Relaxed structures: ZnS0.3125Se0.1875Te0.5/GaAs on GaAs(110)

Each layer is strained to the substrate's lattice, and an alloy is one quasirandom cell.

Bulk ZnS0.3125Se0.1875Te0.5, strained in its (110) plane (5 S, 3 Se, 8 Te and 16 Zn atoms), relaxed in r2SCAN+rVV10:
32
Lattice="7.9917 0 0 0 11.302 0 0 0 8.3195" pbc="T T T"
Zn 4.135 11.193 1.049
S 1.919 4.314 1.108
Se 6.044 4.278 1.069
Zn 3.933 5.502 1.134
Zn 0.022 5.713 1.054
Te 1.954 9.802 1.072
Se 6.088 9.786 1.091
Zn 7.902 0.098 1.209
Zn 1.831 2.88 2.964
Zn 6.071 8.313 3.03
Te 4.018 1.482 3.091
S 7.948 1.509 3.073
S 7.955 6.937 3.093
Se 4.03 6.958 3.077
Zn 1.921 8.202 3.11
Zn 6.139 2.984 3.175
Zn 0.003 0.201 4.998
S 6.077 4.305 5.145
Zn 4.165 5.606 5.086
Te 1.924 9.788 5.15
Zn 3.971 0.018 5.216
Te 1.957 4.274 5.176
Zn 7.869 5.808 5.198
Te 6.047 9.806 5.17
Zn 6.023 3.133 7.191
Te 4.025 1.495 7.329
Te 7.963 1.455 7.296
S 7.947 6.929 7.315
Te 4.022 6.968 7.302
Zn 1.801 8.323 7.27
Zn 6.175 8.431 7.389
Zn 1.97 3.042 7.484

A superlattice of the two layers (32 As, 32 Ga, 10 S, 6 Se, 16 Te and 32 Zn atoms), relaxed in r2SCAN:
128
Lattice="7.9917 0 0 0 11.302 0 0 0 32.6224" pbc="T T T"
Zn 4.123 11.279 0.934
S 1.958 4.201 1.008
Zn 3.921 5.547 0.964
Zn 0.053 5.643 1.039
Se 6.05 9.796 1.038
Zn 7.905 0.133 1.088
Se 6.02 4.218 1.063
Te 1.975 9.82 1.093
Zn 1.852 2.819 2.914
S 7.953 1.461 3.037
Se 4.03 6.887 3.011
Zn 6.065 8.258 2.957
Te 4.031 1.429 3.079
S 7.949 6.87 3.082
Zn 1.922 8.13 3.079
Zn 6.137 2.932 3.181
Zn 0.006 0.143 4.952
Zn 4.152 5.56 5.04
Te 1.949 4.224 5.121
S 6.069 4.263 5.133
Te 1.923 9.723 5.12
Te 6.053 9.741 5.108
Zn 7.864 5.758 5.184
Zn 3.974 11.246 5.183
Zn 6.021 3.068 7.165
Te 4.025 1.429 7.293
Te 7.964 1.396 7.252
Te 4.023 6.918 7.262
S 7.951 6.884 7.293
Zn 1.805 8.276 7.257
Zn 6.175 8.381 7.338
Zn 1.973 2.98 7.424
Zn 0.026 5.65 9.336
Zn 4.133 11.142 9.341
Se 6.045 4.219 9.358
S 1.928 4.258 9.364
Zn 3.942 5.454 9.413
Te 1.954 9.746 9.384
Se 6.085 9.732 9.363
Zn 7.902 0.042 9.486
Zn 1.842 2.829 11.218
S 7.953 1.462 11.343
Zn 6.072 8.244 11.292
Te 4.021 1.422 11.393
Se 4.029 6.895 11.368
S 7.954 6.87 11.377
Zn 1.918 8.138 11.42
Zn 6.137 2.932 11.468
Zn 0.004 0.123 13.244
Te 1.941 4.223 13.426
S 6.069 4.256 13.439
Zn 4.148 5.547 13.386
Te 6.061 9.725 13.427
Zn 7.862 5.763 13.503
Te 1.911 9.708 13.475
Zn 3.975 11.205 13.486
Te 7.96 1.394 15.537
Zn 6.013 3.109 15.508
Te 4.026 1.416 15.582
Te 4.009 7.008 15.566
S 7.956 6.957 15.618
Zn 1.98 2.973 15.711
Zn 1.803 8.421 15.743
Zn 6.166 8.473 15.737
As 6.005 4.294 17.613
As 1.979 4.315 17.683
Ga 7.976 5.705 17.684
As 1.973 9.877 17.657
As 6.015 9.874 17.684
Ga 4.003 5.632 17.806
Ga 4.001 11.23 17.76
Ga 7.984 11.269 17.791
Ga 5.999 2.881 19.616
As 0.003 1.478 19.691
As 3.991 1.468 19.656
Ga 1.991 2.894 19.663
As 0 7.14 19.663
As 3.994 7.141 19.711
Ga 1.994 8.549 19.689
Ga 5.996 8.539 19.708
As 5.989 4.281 21.639
Ga 7.991 5.688 21.643
Ga 0 0.062 21.69
Ga 3.996 0.076 21.675
As 2.002 4.284 21.679
Ga 3.996 5.701 21.682
As 2.001 9.958 21.68
As 5.99 9.958 21.694
As 7.991 7.11 23.645
As 0 1.478 23.682
As 3.997 1.48 23.672
Ga 1.997 2.888 23.686
Ga 5.995 2.89 23.657
As 3.997 7.115 23.675
Ga 1.997 8.525 23.659
Ga 5.995 8.528 23.677
As 1.996 9.944 25.646
Ga 3.997 0.048 25.654
Ga 0 0.056 25.673
As 1.996 4.298 25.686
As 5.997 4.298 25.661
Ga 0 5.714 25.66
Ga 3.997 5.707 25.672
As 5.997 9.942 25.673
As 3.997 1.462 27.647
Ga 1.997 8.542 27.641
As 0.001 1.459 27.678
Ga 1.998 2.873 27.681
Ga 5.995 2.871 27.652
As 0.002 7.124 27.663
As 3.996 7.129 27.659
Ga 5.996 8.54 27.676
As 5.99 4.301 29.64
As 2.003 9.962 29.631
Ga 0.001 0.069 29.698
Ga 3.996 0.087 29.666
As 2.005 4.299 29.676
Ga 4.001 5.718 29.651
Ga 7.99 5.697 29.656
As 5.99 9.956 29.681
Ga 1.992 8.413 31.499
Ga 6.001 2.848 31.596
Ga 6.005 8.431 31.587
As 4.003 1.469 31.676
As 7.986 1.467 31.708
Ga 1.991 2.857 31.65
As 0.005 7.042 31.68
As 3.994 7.047 31.681
